Relaxed structures: P4/mmm TiAl(101) on P63/mmc Ru(0001)

6 cells of TiAl(101) on 13 of Ru(0001), with [1-3-1] along [7-5-20]; the film is strained by +0.1% and −1.4% in the plane and +0.3% along its normal. The learned potential PET-MAD placed the film on the substrate, for up to three pairs of terminations. DFT then relaxed up to 6 Å on each side of the interface, with the rest of the substrate held and the rest of the film rigid, and the same atoms of each slab alone.

The strained slab of P4/mmm TiAl(101) alone (30 Al and 30 Ti atoms), relaxed in r2SCAN+rVV10:
60
Lattice="-2.6992 9.3502 0 -6.7479 -7.0126 0 0 0 23.04" pbc="T T F"
Al -4.364 -4.051 6.829
Al -6.389 -2.103 6.829
Al -0.99 -0.545 6.829
Al -8.413 -0.155 6.829
Al -3.015 1.403 6.829
Al -5.039 3.351 6.829
Ti -7.073 -4.837 6.955
Ti -3.699 -1.33 6.955
Ti -5.724 0.618 6.956
Ti -7.748 2.566 6.955
Ti -2.35 4.124 6.956
Ti -4.374 6.072 6.956
Al -6.664 -6.433 9.197
Ti -5.981 -3.702 9.211
Al -3.29 -2.927 9.197
Ti -8.005 -1.754 9.211
Al -5.314 -0.979 9.197
Ti -2.607 -0.196 9.211
Al -7.339 0.969 9.197
Ti -4.631 1.752 9.211
Al -1.94 2.528 9.197
Ti -6.655 3.7 9.211
Al -3.965 4.476 9.197
Ti -3.282 7.207 9.211
Al -5.568 -5.293 11.519
Al -7.593 -3.345 11.519
Ti -4.893 -2.565 11.519
Al -2.194 -1.786 11.519
Ti -6.918 -0.618 11.519
Al -4.219 0.162 11.519
Ti -1.519 0.941 11.519
Ti -8.942 1.33 11.519
Al -6.243 2.11 11.519
Ti -3.544 2.889 11.519
Ti -5.568 4.837 11.519
Al -2.869 5.616 11.519
Ti -7.167 -4.93 13.811
Al -4.469 -4.151 13.837
Al -6.493 -2.203 13.837
Ti -3.793 -1.424 13.811
Al -1.095 -0.645 13.837
Al -8.518 -0.255 13.837
Ti -5.817 0.524 13.811
Al -3.119 1.303 13.837
Ti -7.842 2.472 13.811
Al -5.144 3.251 13.837
Ti -2.443 4.03 13.811
Ti -4.468 5.979 13.811
Ti -6.065 -3.789 16.096
Ti -8.089 -1.841 16.096
Ti -2.691 -0.283 16.096
Ti -4.715 1.665 16.096
Ti -6.739 3.613 16.096
Ti -3.365 7.119 16.096
Al -6.751 -6.527 16.226
Al -3.377 -3.021 16.226
Al -5.401 -1.073 16.226
Al -7.425 0.875 16.226
Al -2.027 2.434 16.226
Al -4.051 4.382 16.226
